Relaxed structures: Pm-3m CoAl(110) on P21/c Pb2O3(100)

4 cells of CoAl(110) on 1 of Pb2O3(100), with [001] along [010]; the film is strained by +0.5% and −1.8% in the plane and +0.3% along its normal. The learned potential PET-MAD placed the film on the substrate, for up to three pairs of terminations. DFT then relaxed up to 6 Å on each side of the interface, with the rest of the substrate held and the rest of the film rigid, and the same atoms of each slab alone.

The interface (24 Al, 24 Co, 48 O and 32 Pb atoms), relaxed in r2SCAN+rVV10:
128
Lattice="5.6587 0 0 0 7.8235 0 0 0 51.84" pbc="T T F"
Pb 4.217 3.003 6.737
Pb 4.272 6.915 6.736
O 2.291 7.802 6.847
O 0.538 3.888 6.851
O 5.07 1.151 7.95
O 3.422 5.063 7.95
Pb 1.425 0.432 8.632
Pb 1.407 4.344 8.633
O 2.553 2.39 8.794
O 0.28 6.3 8.8
O 5.293 3.634 9.877
O 3.198 7.547 9.876
Pb 4.268 1.659 9.971
Pb 4.219 5.57 9.971
O 0.564 0.9 10.584
O 2.264 4.809 10.585
O 3.547 2.048 11.913
O 4.94 5.96 11.913
Pb 1.359 2.694 12.042
Pb 1.47 6.606 12.042
Pb 4.188 0.368 13.589
Pb 4.3 4.28 13.589
O 0.718 1.014 13.718
O 2.111 4.926 13.718
O 3.346 2.185 14.962
O 5.142 6.097 14.962
Pb 1.439 1.354 15.674
Pb 1.39 5.266 15.674
O 0.381 3.303 15.83
O 2.448 7.215 15.83
O 5.278 0.712 16.76
O 3.211 4.623 16.76
Pb 4.219 2.66 16.916
Pb 4.269 6.572 16.916
O 2.313 1.829 17.628
O 0.516 5.741 17.628
O 4.94 3 18.872
O 3.547 6.912 18.872
Pb 1.47 3.647 19.001
Pb 1.359 7.558 19.001
Pb 4.3 1.32 20.548
Pb 4.188 5.232 20.548
O 2.111 1.966 20.677
O 0.718 5.878 20.677
O 5.142 3.138 21.921
O 3.346 7.049 21.921
Pb 1.39 2.307 22.633
Pb 1.439 6.218 22.633
O 0.381 0.343 22.789
O 2.448 4.255 22.789
O 3.211 1.664 23.719
O 5.278 5.576 23.719
Pb 4.269 3.613 23.875
Pb 4.219 7.524 23.875
O 0.516 2.781 24.587
O 2.313 6.693 24.587
O 4.94 0.041 25.831
O 3.547 3.953 25.831
Pb 1.47 0.687 25.96
Pb 1.359 4.599 25.96
Pb 4.188 2.272 27.507
Pb 4.3 6.184 27.507
O 0.718 2.919 27.635
O 2.111 6.83 27.635
O 4.947 0.064 29.086
O 3.544 3.974 29.086
Pb 1.541 3.352 29.526
Pb 1.291 7.264 29.526
O 2.327 1.326 29.589
O 0.505 5.238 29.587
O 5.616 2.492 30.916
O 2.875 6.405 30.916
Pb 4.05 0.711 31.069
Pb 4.443 4.624 31.069
O 2.218 3.714 31.692
O 0.616 7.621 31.689
Pb 1.223 1.907 32.577
Pb 1.615 5.82 32.578
O 4.246 0.215 33.976
O 4.264 4.115 33.982
Al 0.042 3.788 35.045
Al 2.81 3.762 35.014
Al 0.033 7.673 35.015
Al 2.817 7.698 35.041
Co 1.406 1.844 35.12
Co 1.445 5.758 35.121
Co 4.258 1.797 35.203
Co 4.252 5.697 35.21
Al 0.014 1.838 37.09
Al 2.835 1.838 37.086
Co 1.428 3.791 37.085
Co 4.254 3.787 37.101
Al 0.019 5.75 37.088
Al 2.836 5.75 37.093
Co 1.425 7.704 37.083
Co 4.257 7.698 37.1
Co 1.427 1.831 39.078
Co 4.255 1.828 39.084
Al 0.013 3.786 39.084
Al 2.841 3.787 39.086
Co 1.426 5.743 39.079
Co 4.257 5.74 39.086
Al 0.013 7.699 39.085
Al 2.841 7.699 39.084
Al 0.012 1.828 41.087
Al 2.841 1.828 41.087
Co 1.427 3.784 41.077
Co 4.257 3.784 41.077
Al 0.012 5.74 41.087
Al 2.841 5.74 41.087
Co 1.427 7.696 41.077
Co 4.257 7.696 41.077
Co 1.427 1.828 43.036
Co 4.257 1.828 43.036
Co 1.427 5.739 43.036
Co 4.257 5.739 43.036
Al 0.012 3.784 43.083
Al 2.842 3.784 43.083
Al 0.012 7.695 43.083
Al 2.842 7.695 43.083
Co 1.428 3.786 44.976
Co 4.257 3.786 44.976
Co 1.428 7.698 44.976
Co 4.257 7.698 44.976
Al 0.013 1.832 45.141
Al 2.842 1.832 45.141
Al 0.013 5.744 45.141
Al 2.842 5.744 45.141

The strained slab of Pm-3m CoAl(110) alone (24 Al and 24 Co atoms), relaxed in r2SCAN+rVV10:
48
Lattice="5.6587 0 0 0 7.8235 0 0 0 24" pbc="T T F"
Al 0.037 3.754 6.9
Al 2.866 3.754 6.9
Al 0.037 7.666 6.9
Al 2.866 7.666 6.9
Co 1.452 1.798 7.088
Co 4.281 1.798 7.088
Co 1.452 5.71 7.088
Co 4.281 5.71 7.088
Al 0.037 1.798 8.991
Al 2.866 1.798 8.991
Co 1.451 3.754 9.02
Co 4.281 3.754 9.02
Al 0.037 5.71 8.991
Al 2.866 5.71 8.991
Co 1.451 7.665 9.02
Co 4.281 7.665 9.02
Co 1.451 1.798 11.002
Co 4.281 1.798 11.002
Al 0.037 3.753 10.99
Al 2.866 3.753 10.99
Co 1.451 5.709 11.002
Co 4.281 5.709 11.002
Al 0.037 7.665 10.99
Al 2.866 7.665 10.99
Al 0.036 1.797 12.998
Al 2.865 1.797 12.998
Co 1.452 3.753 12.988
Co 4.281 3.753 12.988
Al 0.036 5.709 12.998
Al 2.865 5.709 12.998
Co 1.452 7.665 12.988
Co 4.281 7.665 12.988
Co 1.452 1.797 14.947
Co 4.281 1.797 14.947
Co 1.452 5.709 14.947
Co 4.281 5.709 14.947
Al 0.037 3.753 14.994
Al 2.866 3.753 14.994
Al 0.037 7.665 14.994
Al 2.866 7.665 14.994
Co 1.452 3.756 16.887
Co 4.282 3.756 16.887
Co 1.452 7.668 16.887
Co 4.282 7.668 16.887
Al 0.037 1.802 17.052
Al 2.867 1.802 17.052
Al 0.037 5.714 17.052
Al 2.867 5.714 17.052
